Relaxed point defects in AgMg2GaTe4 (I-42m)

Each is one defect in a periodic cell, named by the atoms that it adds and removes. Nearby atoms may have rearranged, and its site needn't be the most stable one. Unless it was free, the lattice is the bulk crystal's, which may come from another functional.

Li in place of one Mg atom (Ag6Ga6LiMg11Te24, charge +1), loosely relaxed in r2SCAN+rVV10:
48
Lattice="3.2016 -9.6048 -6.1992 3.2016 9.6048 -6.1992 9.6048 -3.2016 6.1992" pbc="T T T"
Te 5.451 1.4 -10.22
Mg 6.421 -3.258 -9.294
Te 7.37 1.406 -8.103
Te 7.983 -4.946 -7.763
Te 11.134 -1.511 -7.762
Te 4.774 4.9 -7.679
Te 4.749 -1.84 -7.588
Ga 6.441 -6.396 -6.219
Ag 9.523 -3.252 -6.205
Ga 6.175 -0.141 -6.245
Ag 3.307 9.524 -6.124
Ag 3.13 -3.381 -5.921
Te 7.945 -1.44 -4.807
Te 7.972 -7.928 -4.71
Te 5.025 -4.912 -4.65
Te 11.345 -4.752 -4.723
Te 4.814 1.487 -4.719
Te 7.914 4.819 -4.73
Te 4.942 7.794 -4.702
Te 11.28 1.53 -4.62
Mg 6.3 -9.553 -3.246
Mg 9.678 -6.342 -3.201
Mg 6.442 -3.116 -3.178
Li 3.159 -5.865 -3.146
Mg 3.179 -0.009 -3.055
Mg 9.555 -0.042 -3.064
Mg 6.424 3.096 -3.143
Mg 12.932 -3.298 -2.948
Te 8.166 -4.655 -1.612
Te 11.162 -8.052 -1.511
Te 4.744 -1.694 -1.515
Te 11.197 -1.652 -1.527
Te 1.659 1.67 -1.461
Te 8.111 1.684 -1.479
Te 11.095 4.861 -1.447
Ga 9.186 -9.213 -0.418
Ga 3.206 -3.27 -0.086
Ga 9.667 -3.178 -0.04
Ag 6.405 -0.009 -0.031
Ag 12.766 0.035 0.049
Ga 9.618 3.246 0.014
Ag 6.789 -6.041 0.272
Te 8.083 -1.694 1.449
Te 11.115 -4.712 1.517
Te 11.079 1.686 1.531
Mg 6.372 -3.179 3.027
Mg 9.604 -0.072 3.075
Mg 9.604 -6.271 3.199

Li in place of one Mg atom (Ag16Ga16LiMg31Te64, charge -1), relaxed in r2SCAN+rVV10:
128
Lattice="0 -12.8064 -12.3984 -12.8064 0 -12.3984 12.8064 0 -12.3984" pbc="T T T"
Mg 3.173 -12.779 -34.07
Te 1.484 -11.248 -32.547
Ga 0.044 -12.776 -31.033
Ag 3.161 -9.638 -31.021
Te -1.525 -11.29 -29.508
Te 4.871 -11.267 -29.504
Te 1.519 -7.92 -29.51
Mg -3.192 -12.802 -27.91
Mg 9.599 -12.803 -27.888
Mg 0 -9.605 -27.923
Mg 6.402 -9.608 -27.896
Mg 3.187 -6.409 -27.913
Te -4.728 -11.138 -26.3
Te 1.673 -11.131 -26.302
Te 8.074 -11.125 -26.294
Te -1.675 -8.079 -26.303
Te 4.724 -8.072 -26.303
Te 1.675 -4.726 -26.301
Ag -6.413 -12.799 -24.787
Ag 6.406 -12.805 -24.788
Ag 12.761 -12.756 -24.763
Ga -3.208 -9.603 -24.804
Ga 3.203 -9.605 -24.803
Ga 9.632 -9.644 -24.759
Ag -0.003 -6.398 -24.796
Ag 6.403 -6.406 -24.789
Te -8.089 -11.132 -23.31
Te -1.679 -11.134 -23.303
Te 4.726 -11.132 -23.294
Te -4.734 -8.08 -23.298
Te 1.674 -8.076 -23.303
Te 8.074 -8.075 -23.307
Te -1.678 -4.726 -23.301
Te 4.722 -4.726 -23.309
Te 1.666 -1.658 -23.314
Te 11.163 -11.077 -23.242
Mg 9.64 -12.776 -21.724
Li -12.798 -9.605 -21.696
Mg -6.428 -9.607 -21.702
Mg -0.002 -9.605 -21.7
Mg 6.42 -9.605 -21.696
Mg -3.208 -6.399 -21.698
Mg 3.206 -6.4 -21.7
Mg 9.63 -6.441 -21.668
Mg -0.002 -3.181 -21.702
Te -4.884 -11.279 -20.102
Te 1.526 -11.28 -20.096
Te 7.942 -11.278 -20.089
Te 11.325 -7.969 -20.147
Te -7.945 -7.931 -20.095
Te -1.528 -7.929 -20.096
Te 4.879 -7.93 -20.096
Te -4.881 -4.877 -20.092
Te 1.524 -4.872 -20.104
Te 7.928 -4.878 -20.11
Te -1.526 -1.524 -20.091
Te 4.878 -1.53 -20.11
Ga 6.415 -12.798 -18.601
Ag -3.211 -9.603 -18.591
Ag 3.204 -9.604 -18.588
Ag 9.641 -9.568 -18.615
Ga -6.42 -6.409 -18.604
Ga -0.001 -6.397 -18.594
Ga 6.412 -6.401 -18.596
Ga 12.757 -6.431 -18.637
Ag -3.199 -3.194 -18.599
Ag 3.198 -3.196 -18.592
Ag 9.599 -3.204 -18.595
Ga 6.39 0.001 -18.598
Te -1.531 -11.276 -17.1
Te 4.877 -11.282 -17.098
Te -4.885 -7.927 -17.1
Te 1.522 -7.932 -17.097
Te 7.931 -7.94 -17.103
Te -7.935 -4.872 -17.101
Te -1.535 -4.876 -17.1
Te 4.872 -4.876 -17.104
Te 11.281 -4.872 -17.1
Te -4.879 -1.531 -17.098
Te 1.517 -1.532 -17.097
Te 7.928 -1.524 -17.104
Mg 3.193 -12.797 -15.49
Mg -0.005 -9.604 -15.477
Mg 6.402 -9.603 -15.499
Mg -3.201 -6.412 -15.49
Mg 3.203 -6.404 -15.491
Mg 9.602 -6.399 -15.506
Mg -6.406 -3.203 -15.5
Mg 0.001 -3.202 -15.5
Mg 6.402 -3.201 -15.498
Mg 12.799 -3.2 -15.499
Mg 3.2 -0.003 -15.509
Te 1.681 -11.127 -13.892
Te -1.689 -8.079 -13.893
Te 4.731 -8.085 -13.903
Te -4.733 -4.729 -13.902
Te 1.667 -4.73 -13.896
Te 8.077 -4.728 -13.891
Te -8.078 -1.673 -13.904
Te -1.68 -1.678 -13.901
Te 4.727 -1.671 -13.894
Te 11.138 -1.668 -13.893
Ga 3.166 -9.558 -12.366
Ag 0.03 -6.436 -12.373
Ag 6.394 -6.403 -12.391
Ga -9.617 -3.187 -12.397
Ga -3.197 -3.214 -12.394
Ga 3.201 -3.21 -12.4
Ga 9.601 -3.187 -12.397
Ag -0.003 -0.003 -12.397
Te 1.636 -8.118 -10.857
Te -1.678 -4.744 -10.909
Te 4.726 -4.726 -10.89
Te -4.731 -1.675 -10.911
Te 1.672 -1.678 -10.902
Te 8.075 -1.672 -10.887
Mg 3.164 -6.431 -9.332
Mg -6.403 -3.203 -9.307
Mg -0.002 -3.222 -9.303
Mg 6.401 -3.2 -9.295
Mg -3.209 -0.004 -9.302
Mg 3.203 -0.007 -9.297
Te 1.522 -4.879 -7.697
Te -1.527 -1.53 -7.704
Te 4.878 -1.525 -7.69
Ag 3.191 -3.208 -6.203
Ga -0.005 -0.004 -6.196
Te 1.528 -1.528 -4.703

Li in place of one Mg atom (Ag16Ga16LiMg31Te64, atomic moments summing to 0.7 μB), relaxed in r2SCAN+rVV10:
128
Lattice="0 -12.8064 -12.3984 -12.8064 0 -12.3984 12.8064 0 -12.3984" pbc="T T T"
Mg 3.179 -12.775 -34.085
Te 1.494 -11.244 -32.529
Ga -6.393 -12.8 -30.997
Ga 0.041 -12.783 -31.022
Ag 3.185 -9.634 -31.002
Te -1.521 -11.281 -29.511
Te 4.877 -11.281 -29.507
Te 1.525 -7.925 -29.516
Mg -3.193 -12.803 -27.905
Mg 0.007 -9.601 -27.912
Te -4.724 -11.133 -26.3
Te 1.679 -11.128 -26.296
Te 8.083 -11.127 -26.303
Te -1.673 -8.077 -26.302
Te 4.727 -8.073 -26.3
Te 1.678 -4.726 -26.301
Ag -6.407 -12.802 -24.797
Ag 0 -12.803 -24.796
Ag 6.406 -12.803 -24.798
Ag 12.774 -12.763 -24.775
Ga -3.202 -9.602 -24.8
Ga 3.208 -9.602 -24.796
Ga 9.628 -9.637 -24.766
Ag 0.003 -6.399 -24.798
Te -8.079 -11.135 -23.321
Te -1.675 -11.133 -23.305
Te 4.736 -11.132 -23.3
Te 11.169 -11.097 -23.267
Te -4.734 -8.074 -23.306
Te 1.675 -8.073 -23.305
Te 8.072 -8.069 -23.317
Te -1.672 -4.73 -23.306
Te 4.727 -4.728 -23.312
Te 1.667 -1.656 -23.321
Mg 9.63 -12.784 -21.727
Mg -6.421 -9.606 -21.71
Mg 0.002 -9.603 -21.704
Mg 6.427 -9.603 -21.703
Mg -3.203 -6.402 -21.702
Mg 3.21 -6.403 -21.704
Mg 9.622 -6.436 -21.676
Mg 0.004 -3.19 -21.706
Te -4.879 -11.274 -20.107
Te 1.53 -11.276 -20.102
Te 7.949 -11.273 -20.085
Te 11.326 -7.964 -20.141
Te -7.939 -7.932 -20.092
Te -1.526 -7.929 -20.102
Te 4.885 -7.932 -20.104
Te -4.873 -4.874 -20.097
Te 1.529 -4.876 -20.108
Te 7.929 -4.874 -20.115
Te -1.517 -1.518 -20.1
Te 4.878 -1.527 -20.115
Ga 0.002 -12.803 -18.602
Ag -3.207 -9.602 -18.599
Ag 3.207 -9.6 -18.599
Ag 9.642 -9.562 -18.602
Ga -6.409 -6.4 -18.601
Ga 0.001 -6.399 -18.603
Ga 6.405 -6.396 -18.608
Ga 12.768 -6.422 -18.63
Ag -3.193 -3.191 -18.604
Ag 3.2 -3.192 -18.608
Te -1.53 -11.274 -17.11
Te 4.876 -11.274 -17.108
Te -4.875 -7.929 -17.107
Te 1.529 -7.931 -17.111
Te 7.933 -7.925 -17.112
Te -7.935 -4.867 -17.107
Te -1.531 -4.874 -17.109
Te 4.871 -4.867 -17.116
Te 11.279 -4.864 -17.107
Te -4.871 -1.531 -17.104
Te 1.526 -1.541 -17.1
Te 7.932 -1.534 -17.117
Mg 3.198 -12.798 -15.5
Mg -6.401 -9.599 -15.501
Mg 0 -9.601 -15.496
Mg 6.407 -9.605 -15.505
Mg -9.61 -6.405 -15.512
Mg -3.194 -6.409 -15.494
Mg 3.2 -6.398 -15.505
Mg 9.613 -6.397 -15.507
Mg -6.401 -3.201 -15.501
Mg -0.001 -3.205 -15.499
Mg 6.404 -3.201 -15.505
Mg 3.194 -0.004 -15.505
Te 1.682 -11.123 -13.899
Te -1.676 -8.083 -13.89
Te 4.731 -8.075 -13.912
Te -4.726 -4.729 -13.902
Te 1.671 -4.734 -13.886
Te 8.084 -4.724 -13.901
Te -8.077 -1.672 -13.908
Te -1.673 -1.676 -13.897
Te 4.728 -1.674 -13.9
Te 11.138 -1.667 -13.895
Ga 3.181 -9.565 -12.379
Ag -6.401 -6.402 -12.396
Ag 0.03 -6.43 -12.363
Ag 6.402 -6.399 -12.402
Ga -9.606 -3.191 -12.401
Ga -3.201 -3.207 -12.395
Ga 3.203 -3.202 -12.393
Ga 9.606 -3.192 -12.395
Te 1.634 -8.118 -10.873
Te -1.674 -4.743 -10.91
Te 4.73 -4.734 -10.901
Te -4.731 -1.67 -10.911
Te 1.673 -1.669 -10.905
Te 8.072 -1.669 -10.9
Li 0 -9.607 -9.314
Mg 3.17 -6.427 -9.334
Mg -6.404 -3.201 -9.312
Mg -0.002 -3.207 -9.306
Mg 6.402 -3.202 -9.299
Mg -3.205 0 -9.306
Mg 3.207 0.001 -9.301
Te 1.52 -4.879 -7.707
Te -1.526 -1.524 -7.705
Te 4.882 -1.523 -7.698
Ag -3.203 -3.204 -6.209
Ag 3.193 -3.205 -6.209
Ga -6.405 -0.002 -6.215
Te 1.53 -1.527 -4.712
Mg 0.002 -3.199 -3.105
Mg -3.201 -0.001 -3.109

Sr in place of one Ga atom (Ag6Ga5Mg12SrTe24, charge +1), loosely relaxed in r2SCAN+rVV10:
48
Lattice="3.2016 -9.6048 -6.1992 3.2016 9.6048 -6.1992 9.6048 -3.2016 6.1992" pbc="T T T"
Mg 6.43 -3.022 -9.285
Te 7.597 1.211 -8.651
Te 11.057 -1.663 -7.883
Te 5.679 -0.723 -7.809
Te 4.76 4.645 -7.762
Te 7.824 -4.665 -7.543
Ga 12.548 -0.1 -6.438
Ga 6.353 6.194 -6.388
Ga 6.314 -6.361 -6.257
Ag 9.719 -3.276 -6.017
Ag 3.22 3.28 -5.841
Sr 7.738 1.335 -5.464
Te 14.11 -1.557 -4.971
Te 4.825 7.754 -4.993
Te 7.957 -7.855 -4.843
Te 4.895 -4.781 -4.713
Te 11.145 1.332 -4.692
Te 7.743 4.717 -4.664
Te 11.413 -4.884 -4.593
Te 8.101 -1.65 -4.507
Te 4.769 1.533 -4.411
Mg 6.515 -9.823 -3.602
Mg 2.922 -6.279 -3.545
Mg 9.577 -6.361 -3.177
Mg 9.543 6.315 -3.183
Mg 12.722 3.063 -3.113
Mg 6.454 -3.166 -3.047
Mg 12.961 -3.162 -3.045
Mg 3.134 -0.015 -2.948
Mg 9.713 -0.317 -2.81
Mg 6.117 3.218 -2.792
Te 10.947 -8.168 -1.617
Te 11.062 4.646 -1.584
Te 8.13 -4.733 -1.487
Te 4.701 -1.766 -1.475
Te 8.116 1.651 -1.546
Te 1.554 1.687 -1.447
Te 11.382 -1.765 -1.229
Ag 6.421 -0.024 -0.085
Ag 12.682 6.332 -0.091
Ga 9.65 -3.238 0.045
Ga 9.602 3.167 0.022
Ag 12.29 -6.859 0.352
Ag 6.891 -5.919 0.589
Te 8.041 -1.723 1.47
Te 11.082 -4.778 1.621
Te 11.098 1.773 1.655
Mg 9.557 -0.039 3.071

Sr in place of one Ga atom (Ag6Ga5Mg12SrTe24, charge +3), loosely relaxed in r2SCAN+rVV10:
48
Lattice="3.2016 -9.6048 -6.1992 3.2016 9.6048 -6.1992 9.6048 -3.2016 6.1992" pbc="T T T"
Mg 6.362 -2.903 -9.336
Te 7.755 1.189 -8.279
Te 11.228 -1.643 -7.99
Te 5.613 -0.622 -7.754
Te 4.764 4.534 -7.698
Te 7.779 -4.384 -7.456
Ga 6.312 6.115 -6.29
Ga 6.439 -6.148 -6.108
Ag 9.786 -2.99 -6.069
Ag 9.792 3.304 -5.798
Te 14.451 -1.516 -5.183
Sr 6.965 1.236 -5.156
Te 4.856 7.856 -5.003
Te 8.02 -7.804 -4.874
Te 11.185 1.181 -4.798
Te 11.401 -4.733 -4.693
Te 4.858 -4.753 -4.613
Te 7.641 4.55 -4.62
Te 8.031 -1.619 -4.458
Te 3.982 1.914 -3.676
Mg 6.56 -9.741 -3.558
Mg 3.093 -6.425 -3.372
Mg 13.078 -3.043 -3.264
Mg 9.567 6.215 -3.301
Mg 9.649 -6.28 -3.224
Mg 12.681 2.855 -3.16
Mg 6.529 -3.252 -2.966
Mg 3.035 -0.576 -2.858
Mg 9.782 -0.334 -2.87
Mg 6.155 3.399 -2.437
Te 11.068 -8.106 -1.736
Te 11.137 4.622 -1.695
Te 8.156 1.649 -1.591
Te 1.852 1.883 -1.641
Te 8.085 -4.908 -1.425
Te 4.793 -1.903 -1.311
Te 11.411 -1.878 -1.298
Ga 9.523 -9.68 -0.348
Ag 6.49 0.018 -0.075
Ga 9.579 3.308 -0.06
Ga 9.631 -3.326 -0.026
Ag 12.391 -6.852 0.251
Ag 12.658 0.059 0.271
Te 8.071 -1.781 1.392
Te 10.992 -4.942 1.558
Te 11.057 1.894 1.561
Mg 9.538 0.003 2.879
Ag 9.679 -3.266 5.839

Sr in place of one Ga atom (Ag6Ga5Mg12SrTe24, charge +2, atomic moments summing to 0.6 μB), loosely relaxed in r2SCAN+rVV10:
48
Lattice="3.2016 -9.6048 -6.1992 3.2016 9.6048 -6.1992 9.6048 -3.2016 6.1992" pbc="T T T"
Mg 6.403 -3.01 -9.312
Te 7.532 1.158 -8.553
Te 11.052 -1.637 -7.883
Te 4.761 4.665 -7.775
Te 5.612 -0.787 -7.748
Te 7.79 -4.648 -7.551
Ga 12.578 -0.09 -6.458
Ga 6.343 6.204 -6.381
Ga 6.319 -6.371 -6.249
Ag 9.688 -3.262 -6.059
Ag 3.222 3.272 -5.911
Sr 7.761 1.373 -5.393
Te 14.127 -1.561 -4.987
Te 4.815 7.777 -4.998
Te 7.946 -7.867 -4.839
Te 4.886 -4.812 -4.702
Te 11.158 1.326 -4.701
Te 7.751 4.73 -4.664
Te 11.391 -4.88 -4.621
Te 8.074 -1.676 -4.477
Te 4.717 1.589 -4.348
Mg 6.467 -9.794 -3.573
Mg 2.931 -6.319 -3.519
Mg 9.575 -6.378 -3.189
Mg 9.534 6.344 -3.189
Mg 12.972 -3.185 -3.074
Mg 12.717 3.075 -3.127
Mg 6.433 -3.236 -3.013
Mg 3.129 -0.081 -2.919
Mg 9.744 -0.31 -2.81
Mg 6.176 3.272 -2.753
Te 10.979 -8.152 -1.626
Te 8.118 1.636 -1.553
Te 11.068 4.679 -1.608
Te 8.159 -4.751 -1.476
Te 1.572 1.699 -1.476
Te 4.731 -1.776 -1.446
Te 11.395 -1.785 -1.25
Ag 6.429 -0.013 -0.054
Ag 12.705 6.358 -0.12
Ga 9.608 3.196 -0.035
Ga 9.665 -3.244 0.051
Ag 12.325 -6.847 0.338
Ag 6.901 -5.915 0.592
Te 8.051 -1.726 1.458
Te 11.099 -4.79 1.613
Te 11.094 1.771 1.603
Mg 9.557 -0.04 3.045

Tl in place of one Ga atom (Ag6Ga5Mg12Te24Tl, charge +2), loosely relaxed in r2SCAN+rVV10:
48
Lattice="3.2016 -9.6048 -6.1992 3.2016 9.6048 -6.1992 9.6048 -3.2016 6.1992" pbc="T T T"
Mg 6.52 -3.189 -9.403
Te 7.447 1.053 -7.995
Te 11.216 -1.576 -7.852
Te 5.419 -0.988 -7.938
Te 4.862 4.826 -7.8
Te 7.88 -4.749 -7.595
Ga 6.372 -6.389 -6.216
Ag 9.743 -3.225 -6.228
Ag 3.203 3.361 -6.165
Tl 6.454 0.09 -5.28
Te 14.265 -1.524 -4.905
Te 4.874 7.881 -4.912
Te 11.243 1.414 -4.757
Te 7.836 4.797 -4.768
Te 7.89 -7.9 -4.722
Te 4.91 -4.857 -4.663
Te 11.351 -4.862 -4.686
Te 8.263 -1.763 -4.384
Te 4.591 1.835 -4.304
Mg 6.39 -9.71 -3.3
Mg 3.076 -6.407 -3.294
Mg 9.616 -6.391 -3.192
Mg 12.813 -3.082 -3.186
Mg 6.417 -3.277 -2.969
Mg 3.08 -0.04 -2.909
Mg 9.757 0.032 -2.877
Mg 6.431 3.35 -2.874
Te 11.069 -8.112 -1.621
Te 11.118 4.688 -1.622
Te 8.183 -4.763 -1.498
Te 4.78 -1.663 -1.489
Te 1.582 1.735 -1.459
Te 11.284 -1.688 -1.376
Te 8.084 1.683 -1.439
Ga 9.519 -9.642 -0.181
Ga 3.211 -3.26 -0.141
Ag 12.729 6.35 -0.111
Ga 9.65 -3.194 0.006
Ag 6.406 0.021 0.048
Ga 9.652 3.241 -0.021
Ag 12.446 -6.789 0.308
Ag 6.698 -6.142 0.317
Te 11.178 -4.713 1.51
Te 8.081 -1.709 1.466
Te 11.119 1.744 1.548
Mg 9.588 -6.456 2.99
Mg 6.37 -3.265 2.983
Mg 9.589 -0.014 3.034

Tl in place of one Ga atom (Ag6Ga5Mg12Te24Tl, charge -2), relaxed in r2SCAN+rVV10:
48
Lattice="3.2016 -9.6048 -6.1992 3.2016 9.6048 -6.1992 9.6048 -3.2016 6.1992" pbc="T T T"
Mg 6.207 -3.058 -9.191
Te 8.115 1.686 -8.122
Te 11.274 -1.525 -7.799
Te 7.835 -4.784 -7.708
Te 4.863 4.828 -7.744
Te 5.088 -1.246 -7.575
Ag 9.679 -3.248 -6.292
Ga 6.36 -6.34 -6.2
Ga 12.78 -0.026 -6.229
Ga 6.362 6.356 -6.204
Ag 15.909 -3.261 -6.097
Tl 7.52 1.118 -5.2
Te 8.019 -7.909 -4.859
Te 4.801 -4.753 -4.812
Te 11.275 -4.886 -4.726
Te 14.217 -1.558 -4.676
Te 11.224 1.431 -4.692
Te 7.868 4.81 -4.694
Te 4.843 7.854 -4.694
Te 8.056 -1.835 -4.584
Te 4.556 1.621 -4.519
Mg 6.472 -9.593 -3.296
Mg 3.192 -6.368 -3.259
Mg 9.589 -6.409 -3.134
Mg 6.416 -3.314 -3.058
Mg 12.761 3.137 -3.128
Mg 9.583 6.334 -3.131
Mg 12.865 -3.376 -3
Mg 9.616 -0.239 -3.05
Mg 3.088 -0.003 -2.988
Mg 6.204 3.185 -3.041
Te 8.091 1.649 -1.563
Te 11.112 -8.06 -1.499
Te 4.702 -1.741 -1.507
Te 11.107 4.676 -1.505
Te 8.15 -4.761 -1.43
Te 11.242 -1.724 -1.419
Te 1.555 1.661 -1.373
Ag 12.896 -6.201 -0.301
Ag 6.417 -6.413 -0.08
Ag 6.461 -0.075 -0.108
Ga 9.685 -3.223 0.039
Ag 12.763 0.103 0.034
Ga 9.563 3.148 0.017
Te 11.149 -4.812 1.526
Te 8.083 -1.717 1.505
Te 11.092 1.689 1.546
Mg 9.58 -0.02 3.128

Tl in place of one Ga atom (Ag16Ga15Mg32Te64Tl), relaxed in r2SCAN+rVV10:
128
Lattice="0 -12.8064 -12.3984 -12.8064 0 -12.3984 12.8064 0 -12.3984" pbc="T T T"
Te 1.636 -11.165 -32.616
Tl -0.003 -12.801 -30.995
Te 4.871 -11.275 -29.496
Te 1.527 -7.933 -29.495
Te -1.639 -11.157 -29.368
Mg -3.237 -12.803 -27.843
Mg 3.243 -12.796 -27.847
Mg 0.013 -9.562 -27.843
Te -4.75 -11.112 -26.266
Te 1.686 -11.122 -26.277
Te 8.08 -11.12 -26.302
Te 4.733 -8.071 -26.294
Te -1.683 -8.049 -26.268
Te 1.684 -4.724 -26.302
Ag 0.003 -12.797 -24.781
Ag 6.403 -12.776 -24.79
Ga -3.208 -9.589 -24.78
Ga 3.211 -9.591 -24.784
Ag 0.021 -6.396 -24.79
Te -8.055 -11.114 -23.329
Te -1.677 -11.123 -23.295
Te 4.735 -11.121 -23.286
Te 11.128 -11.123 -23.31
Te -4.734 -8.063 -23.286
Te 1.681 -8.067 -23.289
Te 8.077 -8.068 -23.299
Te -1.686 -4.746 -23.328
Te 4.727 -4.723 -23.3
Te 1.673 -1.665 -23.311
Mg -9.568 -12.802 -21.748
Mg -3.203 -12.8 -21.694
Mg 3.206 -12.8 -21.691
Mg 9.562 -12.79 -21.743
Mg -6.403 -9.599 -21.693
Mg 0 -9.594 -21.692
Mg 6.414 -9.597 -21.685
Mg -9.604 -6.402 -21.691
Mg -3.2 -6.396 -21.692
Mg 3.203 -6.39 -21.689
Mg 9.605 -6.403 -21.689
Mg 0.002 -3.228 -21.749
Mg 6.4 -3.197 -21.693
Te -1.641 -1.63 -20.22
Te -4.878 -11.274 -20.092
Te 1.528 -11.271 -20.094
Te 7.946 -11.267 -20.085
Te -7.924 -7.923 -20.092
Te -1.526 -7.918 -20.091
Te 4.879 -7.921 -20.095
Te 11.288 -7.932 -20.098
Te -4.887 -4.88 -20.099
Te 1.522 -4.859 -20.102
Te 7.929 -4.871 -20.097
Te 4.873 -1.517 -20.101
Ga -6.409 -12.8 -18.597
Ga 0 -12.799 -18.597
Ga 6.412 -12.793 -18.592
Ag -9.583 -9.58 -18.578
Ag -3.204 -9.594 -18.591
Ag 3.199 -9.59 -18.589
Ag 9.596 -9.563 -18.585
Ga -12.802 -6.404 -18.596
Ga -6.405 -6.4 -18.597
Ga -0.004 -6.381 -18.597
Ga 6.402 -6.393 -18.599
Ag -9.6 -3.193 -18.59
Ag -3.243 -3.216 -18.592
Ag 3.225 -3.215 -18.61
Te -1.529 -11.27 -17.103
Te 4.876 -11.266 -17.103
Te -4.877 -7.922 -17.099
Te 1.521 -7.915 -17.104
Te 7.92 -7.911 -17.1
Te -7.927 -4.87 -17.1
Te 4.882 -4.873 -17.106
Te 11.281 -4.872 -17.105
Te -1.528 -4.85 -17.105
Te -4.867 -1.517 -17.098
Te 7.927 -1.524 -17.105
Te 1.647 -1.636 -16.98
Mg -3.204 -12.8 -15.505
Mg 3.205 -12.798 -15.502
Mg -6.405 -9.598 -15.504
Mg 0.001 -9.594 -15.504
Mg 6.406 -9.596 -15.504
Mg -9.6 -6.401 -15.503
Mg -3.199 -6.385 -15.509
Mg 3.203 -6.393 -15.508
Mg 9.608 -6.397 -15.503
Mg -6.395 -3.196 -15.504
Mg 0.001 -3.231 -15.453
Mg 6.403 -3.198 -15.505
Te 1.678 -11.121 -13.902
Te -1.681 -8.067 -13.909
Te 4.733 -8.064 -13.914
Te -4.726 -4.722 -13.895
Te 1.685 -4.746 -13.87
Te 8.074 -4.729 -13.911
Te -8.075 -1.674 -13.905
Te -1.673 -1.669 -13.885
Te 4.753 -1.681 -13.869
Te 11.127 -1.672 -13.904
Ag -0.005 -12.796 -12.402
Ga -3.205 -9.59 -12.404
Ga 3.209 -9.588 -12.414
Ag -6.403 -6.394 -12.39
Ag -0.022 -6.397 -12.393
Ag 6.402 -6.396 -12.393
Ga -9.602 -3.195 -12.401
Ga -3.201 -3.197 -12.392
Ga 3.209 -3.205 -12.383
Ga 9.596 -3.201 -12.412
Ag -6.403 -0.013 -12.391
Te 1.683 -8.048 -10.93
Te -1.681 -4.727 -10.892
Te 4.733 -4.731 -10.886
Te -4.729 -1.673 -10.894
Te 1.68 -1.67 -10.896
Te 8.053 -1.677 -10.927
Mg -0.003 -9.565 -9.348
Mg 0.002 -3.198 -9.296
Mg 6.401 -3.194 -9.295
Te 1.53 -4.872 -7.693
Te -1.526 -1.522 -7.696
Te 4.886 -1.516 -7.69
Ag -3.203 -3.197 -6.193
Te 1.529 -1.522 -4.703
Mg 0.001 -3.198 -3.103
